Relaxed structures: P6/mmm YCo5(10-10) on P63/mmc Ru(10-11)

2 cells of YCo5(10-10) on 3 of Ru(10-11), with [1-21-3] along [1-10-1]; the film is strained by +4.1% and −1.1% in the plane and −1.7% along its normal. The learned potential PET-MAD placed the film on the substrate, for up to three pairs of terminations. DFT then relaxed up to 6 Å on each side of the interface, with the rest of the substrate held and the rest of the film rigid, and the same atoms of each slab alone.

The interface (30 Co, 36 Ru and 6 Y atoms), relaxed in r2SCAN+rVV10:
72
Lattice="-4.0487 -4.8653 0 4.0487 -4.8653 0 0 0 38.4" pbc="T T F"
Ru -2.7 -5.038 7.66
Ru -0.001 -5.038 7.66
Ru 2.698 -5.038 7.66
Ru -1.35 -7.259 7.945
Ru 1.35 -7.259 7.945
Ru 0 -2.393 7.945
Ru -0.002 -8.813 9.617
Ru -1.352 -3.947 9.617
Ru 1.348 -3.947 9.617
Ru -2.7 -6.187 9.921
Ru 0 -6.187 9.921
Ru 2.699 -6.187 9.921
Ru -1.35 -7.674 11.67
Ru 1.349 -7.674 11.67
Ru -0.001 -2.808 11.67
Ru -1.35 -5.054 12.007
Ru 1.349 -5.054 12.007
Ru -0.001 -0.188 12.007
Ru 0.003 -6.546 13.697
Ru -1.355 -1.681 13.697
Ru 1.348 -1.676 13.695
Ru -2.701 -3.922 14.038
Ru 0.003 -3.921 14.05
Ru 2.693 -3.921 14.051
Ru -1.346 -5.396 15.732
Ru -0.008 -0.529 15.736
Ru 1.348 -5.393 15.81
Ru -0.013 -7.608 16.106
Ru 1.347 -2.781 16.107
Ru -1.341 -2.741 16.103
Ru -2.697 -4.287 17.611
Ru -0.061 -4.303 17.761
Ru 2.752 -4.302 17.77
Ru -1.401 -6.527 18.118
Ru 0.04 -1.659 18.125
Ru 1.342 -6.552 18.328
Co 1.326 -3.632 19.646
Co -2.744 -4.009 19.847
Co -0.596 -5.137 20.139
Co 3.226 -5.145 20.149
Co -0.593 -7.581 20.199
Co -0.827 -2.723 20.183
Co -2.732 -6.298 20.713
Co 1.313 -6.294 20.953
Co -0.736 -6.326 22.31
Y 1.307 -3.849 22.298
Co -0.694 -1.463 22.309
Y -2.738 -3.897 22.451
Co -2.74 -6.373 23.76
Co 1.309 -6.254 23.775
Co -0.728 -7.542 24.46
Co -0.705 -5.123 24.45
Co 3.323 -5.121 24.451
Co -0.703 -2.676 24.459
Co -2.74 -3.909 25.173
Co 1.309 -3.909 25.173
Co -0.716 -8.775 26.57
Y -2.74 -6.342 26.57
Y 1.309 -6.342 26.57
Co -0.716 -3.909 26.57
Co -2.74 -3.909 27.968
Co 1.309 -3.909 27.968
Co -0.716 -7.559 28.666
Co -0.716 -5.126 28.666
Co 3.333 -5.126 28.666
Co -0.716 -2.693 28.666
Co -2.74 -6.342 29.365
Co 1.309 -6.342 29.365
Co -0.716 -6.342 30.762
Y -2.74 -3.909 30.762
Y 1.309 -3.909 30.762
Co -0.716 -1.477 30.762

The strained slab of P6/mmm YCo5(10-10) alone (30 Co and 6 Y atoms), relaxed in r2SCAN+rVV10:
36
Lattice="-4.0487 -4.8653 0 4.0487 -4.8653 0 0 0 25.6" pbc="T T F"
Co -2.746 -3.832 7.324
Co 1.302 -3.832 7.324
Co -0.722 -7.469 7.889
Co -0.722 -5.06 7.889
Co 3.327 -5.06 7.889
Co -0.722 -2.604 7.889
Co -2.746 -6.264 8.436
Co 1.302 -6.264 8.436
Co -0.722 -6.264 10
Y -2.747 -3.832 9.977
Y 1.302 -3.832 9.977
Co -0.722 -1.399 10
Co -2.747 -6.264 11.381
Co 1.302 -6.264 11.381
Co -0.722 -7.472 12.103
Co -0.722 -5.057 12.103
Co 3.327 -5.057 12.103
Co -0.722 -2.606 12.103
Co -2.747 -3.831 12.8
Co 1.302 -3.831 12.8
Co -0.722 -8.697 14.197
Y -2.747 -6.264 14.197
Y 1.302 -6.264 14.197
Co -0.722 -3.831 14.197
Co -2.747 -3.831 15.594
Co 1.302 -3.831 15.594
Co -0.722 -7.48 16.293
Co -0.722 -5.048 16.293
Co 3.327 -5.048 16.293
Co -0.722 -2.615 16.293
Co -2.747 -6.264 16.992
Co 1.302 -6.264 16.992
Co -0.722 -6.264 18.389
Y -2.747 -3.831 18.389
Y 1.302 -3.831 18.389
Co -0.722 -1.399 18.389

The interface (30 Co, 36 Ru and 6 Y atoms), relaxed in r2SCAN+rVV10:
72
Lattice="-4.0487 -4.8653 0 4.0487 -4.8653 0 0 0 38.4" pbc="T T F"
Ru -2.7 -5.038 7.336
Ru -0.001 -5.038 7.336
Ru 2.698 -5.038 7.336
Ru -1.35 -7.259 7.62
Ru 1.35 -7.259 7.62
Ru 0 -2.393 7.62
Ru -0.002 -8.813 9.292
Ru -1.352 -3.947 9.292
Ru 1.348 -3.947 9.292
Ru -2.7 -6.187 9.596
Ru 0 -6.187 9.596
Ru 2.699 -6.187 9.596
Ru -1.35 -7.674 11.346
Ru 1.349 -7.674 11.346
Ru -0.001 -2.808 11.346
Ru -1.35 -5.054 11.682
Ru 1.349 -5.054 11.682
Ru -0.001 -0.188 11.682
Ru -0.003 -6.554 13.379
Ru -1.349 -1.683 13.389
Ru 1.353 -1.688 13.38
Ru -2.693 -3.934 13.72
Ru -0.004 -3.933 13.72
Ru 2.7 -3.94 13.717
Ru -1.348 -5.39 15.442
Ru 1.35 -5.41 15.405
Ru 0.003 -0.546 15.404
Ru 0.002 -7.645 15.79
Ru -1.347 -2.824 15.796
Ru 1.352 -2.783 15.79
Ru 2.704 -4.348 17.358
Ru -2.746 -4.32 17.486
Ru 0.05 -4.319 17.491
Ru -1.346 -6.457 17.785
Ru 1.332 -6.549 17.759
Ru 0.022 -1.688 17.757
Y 2.658 -3.4 19.848
Y -1.366 -3.265 19.82
Co -3.295 -5.71 19.873
Co 0.546 -5.723 19.87
Co -1.375 -5.763 21.383
Co 2.675 -5.716 21.422
Co 0.654 -6.985 21.952
Co -3.392 -4.555 21.965
Co 0.643 -4.558 21.965
Co 0.645 -2.118 21.954
Co -1.374 -3.396 22.655
Co 2.674 -3.364 22.658
Co 0.652 -8.228 24.075
Y -1.375 -5.831 24.091
Y 2.675 -5.827 24.099
Co 0.648 -3.363 24.075
Co -1.375 -3.344 25.494
Co 2.674 -3.344 25.494
Co 0.65 -6.993 26.193
Co -3.399 -4.561 26.193
Co 0.65 -4.561 26.193
Co 0.65 -2.128 26.193
Co -1.374 -5.777 26.891
Co 2.674 -5.777 26.891
Co 0.65 -5.777 28.288
Y -1.375 -3.344 28.288
Y 2.674 -3.344 28.288
Co 0.65 -0.912 28.288
Co -1.374 -5.777 29.686
Co 2.674 -5.777 29.686
Co 0.65 -6.993 30.384
Co -3.399 -4.561 30.384
Co 0.65 -4.561 30.384
Co 0.65 -2.128 30.384
Co -1.375 -3.344 31.083
Co 2.674 -3.344 31.083

The strained slab of P6/mmm YCo5(10-10) alone (30 Co and 6 Y atoms), relaxed in r2SCAN+rVV10:
36
Lattice="-4.0487 -4.8653 0 4.0487 -4.8653 0 0 0 25.6" pbc="T T F"
Y -1.379 -3.333 7.197
Y 2.67 -3.333 7.197
Co 0.646 -5.773 7.374
Co 0.646 -0.907 7.374
Co -1.379 -5.771 8.56
Co 2.67 -5.771 8.56
Co 0.645 -7.008 9.31
Co -3.403 -4.551 9.314
Co 0.645 -4.551 9.314
Co 0.645 -2.142 9.31
Co -1.379 -3.346 9.919
Co 2.67 -3.346 9.919
Co 0.645 -8.221 11.407
Y -1.379 -5.803 11.39
Y 2.67 -5.803 11.39
Co 0.645 -3.356 11.407
Co -1.379 -3.334 12.8
Co 2.67 -3.334 12.8
Co 0.645 -6.983 13.499
Co -3.403 -4.55 13.499
Co 0.645 -4.55 13.499
Co 0.645 -2.118 13.499
Co -1.379 -5.766 14.197
Co 2.67 -5.766 14.197
Co 0.645 -5.766 15.594
Y -1.379 -3.334 15.594
Y 2.67 -3.334 15.594
Co 0.645 -0.901 15.594
Co -1.379 -5.766 16.992
Co 2.67 -5.766 16.992
Co 0.645 -6.983 17.69
Co -3.403 -4.55 17.69
Co 0.645 -4.55 17.69
Co 0.645 -2.118 17.69
Co -1.379 -3.334 18.389
Co 2.67 -3.334 18.389
